Relaxed surfaces of CdSnAs2 (Pna21)

Miller indices refer to the conventional cell with roughly a = 7.4 Å, b = 8.6 Å, c = 7.0 Å. A slab's termination, or an adsorbate's site, needn't be the most stable one. Unless it was free, the lattice is the bulk crystal's, which may come from another functional.

A (010) slab (16 As, 8 Cd and 8 Sn atoms), relaxed in r2SCAN+rVV10:
32
Lattice="7.0477 0 0 0 7.3833 0 0 0 29.4545" pbc="T T F"
As 6.282 6.862 6.794
As 2.593 4.18 7.121
Cd 3.867 6.448 7.653
Sn 0.163 4.743 7.757
Cd 6.985 0.546 9.146
As 2.61 0.658 9.35
Sn 3.462 3.148 9.353
As 6.104 3.052 9.367
As 6.101 6.822 11.437
As 2.6 4.342 11.518
Sn 3.47 6.811 11.498
Cd 6.985 4.322 11.561
Sn 7.003 0.534 13.622
Cd 3.481 3.018 13.632
As 2.574 0.547 13.66
As 6.13 3.002 13.69
As 2.574 4.238 15.794
Sn 7.003 4.226 15.832
Cd 3.481 6.71 15.822
As 6.13 6.694 15.765
Cd 6.985 0.63 17.894
As 2.6 0.651 17.937
Sn 3.47 3.12 17.957
As 6.101 3.131 18.017
As 2.61 4.35 20.104
As 6.104 6.744 20.087
Sn 3.462 6.84 20.101
Cd 6.985 4.237 20.309
Sn 0.163 1.052 21.697
Cd 3.867 2.756 21.802
As 2.593 0.488 22.333
As 6.282 3.171 22.66

A (100) slab (16 As, 8 Cd and 8 Sn atoms), relaxed in r2SCAN+rVV10:
32
Lattice="7.0477 0 0 0 8.6014 0 0 0 26.7926" pbc="T T F"
As 6.422 5.442 6.809
As 6.162 1.07 7.205
Cd 4.035 5.259 7.717
Sn 3.768 1.018 7.976
As 2.539 7.414 8.304
Cd 6.847 3.398 8.402
Sn 6.916 7.426 8.376
As 2.538 3.227 8.557
Cd 3.469 7.523 10.83
As 6.127 7.545 10.892
As 6.084 3.247 10.953
Sn 3.456 3.256 11.046
As 2.543 5.426 12.147
Sn 6.958 5.399 12.121
As 2.604 1.067 12.187
Cd 7.003 1.094 12.172
As 6.066 1.125 14.645
Cd 3.48 5.395 14.621
As 6.128 5.368 14.606
Sn 3.434 1.098 14.672
Sn 6.98 7.557 15.746
As 2.56 7.548 15.84
As 2.604 3.245 15.9
Cd 6.993 3.222 15.962
As 6.062 7.527 18.236
Sn 3.392 3.126 18.417
Cd 3.323 7.699 18.39
As 6.062 3.113 18.489
Sn 0.244 5.319 18.816
Cd 0.511 0.958 19.076
As 2.639 5.371 19.588
As 2.898 1.141 19.984

A (110) slab (16 As, 8 Cd and 8 Sn atoms), relaxed in r2SCAN+rVV10 with the first 12 atoms held:
32
Lattice="7.0477 0 0 0 11.3357 0 0 0 24.5951" pbc="T T F"
Sn 3.517 2.754 10.47
As 6.139 2.773 10.479
As 2.615 9.159 11.316
Sn 7.041 9.166 11.336
Cd 3.531 6.724 11.798
As 6.18 6.744 11.803
Cd 0.007 1.927 12.813
As 2.656 1.926 12.792
Cd 3.531 10.782 13.18
As 6.18 10.784 13.201
Cd 0.007 5.986 14.195
As 2.656 5.965 14.19
As 2.816 8.682 6.95
As 6.333 5.628 7.447
Cd 0.451 7.942 7.687
Cd 3.978 6.586 7.955
As 2.819 1.256 8.456
As 6.141 9.941 9.019
Sn 3.463 10.101 8.991
Cd 0.336 0.901 9.115
Sn 0 5.163 9.849
As 2.651 5.144 9.901
Sn 3.496 3.516 14.667
As 6.129 3.579 14.716
Sn 7.006 9.825 15.484
Sn 3.842 7.675 15.635
As 2.614 9.908 15.583
As 6.279 7.455 16.323
Sn 0.267 2.139 16.426
Cd 3.887 0.492 16.825
As 2.667 2.806 17.047
As 6.362 0.045 17.54

A (120) slab (24 As, 12 Cd and 12 Sn atoms), relaxed in r2SCAN+rVV10:
48
Lattice="7.0477 0 0 0 17.0891 0 0 0 23.1199" pbc="T T F"
As 2.665 6.336 6.787
As 2.814 10.781 6.836
As 2.625 1.994 7.054
As 2.823 14.922 7.086
Sn 0.411 6.351 7.794
Cd 0.441 10.517 7.764
Cd 0.351 14.84 7.843
Sn 0.24 2.119 7.895
Cd 3.306 8.557 8.153
Cd 3.288 4.268 8.324
As 6.024 4.282 8.435
Sn 3.405 12.723 8.432
As 6.038 17.042 8.392
As 6.049 8.418 8.513
As 6.08 12.68 8.501
Sn 3.379 17.03 8.522
As 2.546 8.422 10.774
As 2.562 4.25 10.887
As 2.56 12.718 10.933
Sn 6.982 12.652 10.949
Cd 6.95 17.035 10.938
Cd 6.939 4.296 11.029
Sn 6.966 8.429 11.001
As 2.566 17.079 11.009
Sn 3.442 6.381 12.119
Cd 3.415 10.514 12.091
As 6.09 14.821 12.111
As 6.083 2.093 12.187
Sn 3.458 2.159 12.171
As 6.086 10.561 12.233
Cd 3.426 14.865 12.182
As 6.07 6.389 12.346
As 2.556 2.13 14.619
As 2.525 6.392 14.607
Sn 6.903 14.869 14.597
Sn 6.929 2.087 14.687
As 2.5 10.529 14.685
As 2.514 14.857 14.728
Cd 6.812 10.542 14.796
Cd 6.83 6.254 14.967
Sn 3.764 12.691 15.225
Sn 3.935 8.459 15.326
Cd 3.875 17.059 15.276
Cd 3.965 4.294 15.355
As 6.347 16.978 16.034
As 6.149 12.816 16.066
As 6.338 4.029 16.284
As 6.189 8.475 16.333

A (210) slab (32 As, 16 Cd and 16 Sn atoms), relaxed in r2SCAN+rVV10 with the first 24 atoms held:
64
Lattice="7.0477 0 0 0 18.7203 0 0 0 27.3022" pbc="T T F"
Cd 3.531 13.946 11.339
As 6.18 13.941 11.359
Cd 0.007 16.422 11.732
As 2.656 16.427 11.711
Cd 3.531 2.583 12.198
As 6.18 2.601 12.209
As 2.615 5.051 12.467
Sn 7.041 5.051 12.488
Sn 3.517 10.009 13.135
As 6.139 10.024 13.15
As 2.615 12.44 13.313
Sn 7.041 12.455 13.327
Sn 3.517 17.413 13.975
As 6.139 17.413 13.996
As 2.656 1.143 14.254
Cd 0.007 1.161 14.264
Cd 3.531 6.042 14.731
As 6.18 6.037 14.752
Cd 0.007 8.518 15.124
As 2.656 8.523 15.104
Cd 3.531 13.399 15.591
As 6.18 13.417 15.601
As 2.615 15.867 15.859
Sn 7.041 15.867 15.88
As 6.147 14.366 7.184
As 2.733 17.031 7.432
As 6.315 2.954 7.693
Sn 3.744 14.732 7.955
As 2.758 5.953 8.12
Cd 0.233 16.55 8.077
Cd 3.919 3.641 8.419
As 6.443 10.336 8.456
Cd 0.351 5.111 8.678
As 2.576 12.776 9.083
Sn 6.956 12.764 9.112
Cd 4.042 10.529 9.316
Sn 7.02 1.772 9.844
Sn 3.496 18.007 9.763
As 2.623 1.724 9.864
As 6.114 18.028 9.867
Sn 3.501 6.543 10.499
As 6.157 6.592 10.581
Cd 6.964 9.146 10.731
As 2.613 9.005 10.918
Sn 3.483 1.932 16.629
As 6.126 2.068 16.577
As 2.607 4.416 16.642
Sn 7.033 4.501 16.698
Sn 3.519 9.436 17.387
As 6.147 9.61 17.426
As 2.631 11.915 17.617
Cd 7.028 12.11 17.735
Cd 0.482 0.464 18.113
As 6.096 16.9 18.138
Cd 3.343 17.064 18.103
Cd 3.754 5.828 18.474
Sn 0.219 7.685 18.673
As 2.907 0.802 18.884
As 6.269 5.375 19.095
As 2.646 8.042 19.419
Sn 3.743 13.34 19.42
Sn 0.232 15.072 19.487
As 6.169 12.874 20.182
As 2.653 15.469 20.281

A (320) slab (40 As, 20 Cd and 20 Sn atoms), relaxed in r2SCAN+rVV10 with the first 32 atoms held:
80
Lattice="7.0477 0 0 0 29.7306 0 0 0 25.1708" pbc="T T F"
Cd 3.531 0.523 11.477
As 6.18 0.542 11.485
As 2.615 3.006 11.462
Sn 7.041 3.008 11.483
As 2.615 10.443 11.459
Sn 7.041 10.46 11.472
Sn 3.517 15.459 11.549
As 2.656 17.925 11.547
Cd 3.531 22.846 11.462
As 6.18 22.844 11.483
As 2.656 25.354 11.549
Sn 3.517 8.007 11.56
As 6.139 8.024 11.573
As 6.139 15.461 11.57
Cd 0.007 17.944 11.555
Cd 0.007 25.351 11.57
Cd 3.531 4.248 13.598
As 6.18 4.245 13.619
Cd 3.531 11.655 13.613
As 6.18 11.674 13.621
As 2.615 14.138 13.598
Sn 7.041 14.14 13.619
As 2.615 21.575 13.595
Sn 7.041 21.592 13.608
Cd 0.007 6.753 13.706
As 2.656 6.756 13.685
Sn 3.517 19.14 13.696
As 6.139 19.157 13.709
Sn 3.517 26.592 13.685
As 6.139 26.594 13.706
Cd 0.007 29.077 13.691
As 2.656 29.058 13.683
As 6.349 0.313 6.966
As 2.823 3.425 7.066
As 2.763 25.453 7.244
As 6.177 22.735 7.294
Cd 4.003 1.187 7.621
Cd 0.469 2.541 7.648
Cd 0.268 25 7.927
Sn 3.785 23.228 8.03
As 6.541 18.874 9.104
As 6.329 11.458 9.231
Sn 7.046 29.146 9.247
As 2.825 6.927 9.296
As 2.802 14.526 9.261
As 2.649 29.139 9.262
As 6.142 4.215 9.357
Sn 3.466 4.382 9.362
As 2.608 21.415 9.357
Sn 6.983 21.379 9.412
Sn 3.511 26.7 9.439
As 6.136 26.702 9.519
Cd 3.942 12.262 9.85
Cd 4.115 19.22 9.799
Cd 0.344 6.45 9.874
Cd 0.416 13.715 9.897
Sn 0.241 24.92 15.242
Cd 3.821 23.153 15.259
Sn 3.86 0.756 15.391
Cd 0.509 17.724 15.412
Cd 3.321 15.679 15.613
Sn 7.016 2.888 15.685
As 6.088 15.48 15.722
As 2.623 2.943 15.804
Sn 3.546 7.973 15.819
As 2.637 10.447 15.818
As 6.178 8.147 15.861
Cd 7.031 10.697 15.894
As 6.312 22.668 15.935
As 2.667 25.45 15.887
As 6.285 0.401 16.055
As 2.936 18.229 16.072
Sn 0.29 6.351 17.235
Sn 0.225 13.846 17.288
Cd 3.901 4.614 17.361
Sn 3.752 12.091 17.418
As 6.386 4.086 17.967
As 2.688 6.841 18.018
As 2.662 14.309 17.992
As 6.18 11.731 18.239

A (110) slab (32 As, 16 Cd and 16 Sn atoms), relaxed in r2SCAN+rVV10:
64
Lattice="7.0477 0 0 0 22.6713 0 0 0 25.9929" pbc="T T F"
As 2.754 20.055 6.834
As 6.272 16.972 7.405
Cd 0.414 19.272 7.589
Cd 3.923 17.954 7.82
As 2.796 1.223 8.36
As 2.668 12.567 8.489
Sn 3.397 21.387 8.935
Cd 0.339 0.788 9.04
As 6.068 9.926 9.012
As 6.069 21.233 8.968
Cd 0.16 12.314 9.222
As 2.566 5.09 9.639
Sn 3.653 10.528 9.639
As 2.551 16.488 9.724
Sn 6.95 16.564 9.836
As 6.017 2.719 10.309
Sn 3.351 2.688 10.425
Sn 3.431 14.177 10.485
As 6.045 14.196 10.541
Sn 0.198 4.935 10.558
As 2.541 20.469 11.24
Sn 6.96 20.439 11.295
As 2.546 9.086 11.443
Sn 6.961 9.21 11.356
Cd 3.443 6.566 11.613
Cd 3.454 18.002 11.703
As 6.084 6.779 11.908
As 6.112 18.04 11.856
Cd 6.945 1.855 12.696
As 2.566 1.877 12.784
As 2.562 13.307 12.82
Cd 6.957 13.37 12.866
Cd 3.433 22.011 13.127
As 6.089 10.832 13.209
As 6.086 22.073 13.173
Cd 3.421 10.855 13.297
As 2.56 5.93 14.085
As 2.588 17.341 14.137
Cd 6.978 17.379 14.29
Cd 6.967 6.144 14.38
Sn 3.437 3.5 14.637
As 6.07 3.623 14.55
Sn 3.436 14.942 14.698
As 6.065 14.911 14.753
Sn 3.722 7.775 15.435
As 2.521 21.185 15.452
Sn 6.954 21.203 15.508
Sn 6.875 10.021 15.568
As 2.493 9.99 15.684
Sn 3.426 18.817 16.157
As 6.075 18.892 16.269
Sn 0.129 2.181 16.354
As 6.089 7.619 16.353
Cd 3.684 0.395 16.771
As 2.545 2.783 16.981
Cd 3.863 11.921 16.953
As 2.545 14.148 17.025
Sn 6.921 13.994 17.058
As 6.191 0.143 17.504
As 6.32 11.486 17.633
Cd 0.399 17.427 18.173
Cd 3.938 16.108 18.404
As 2.748 18.409 18.587
As 6.278 15.326 19.159
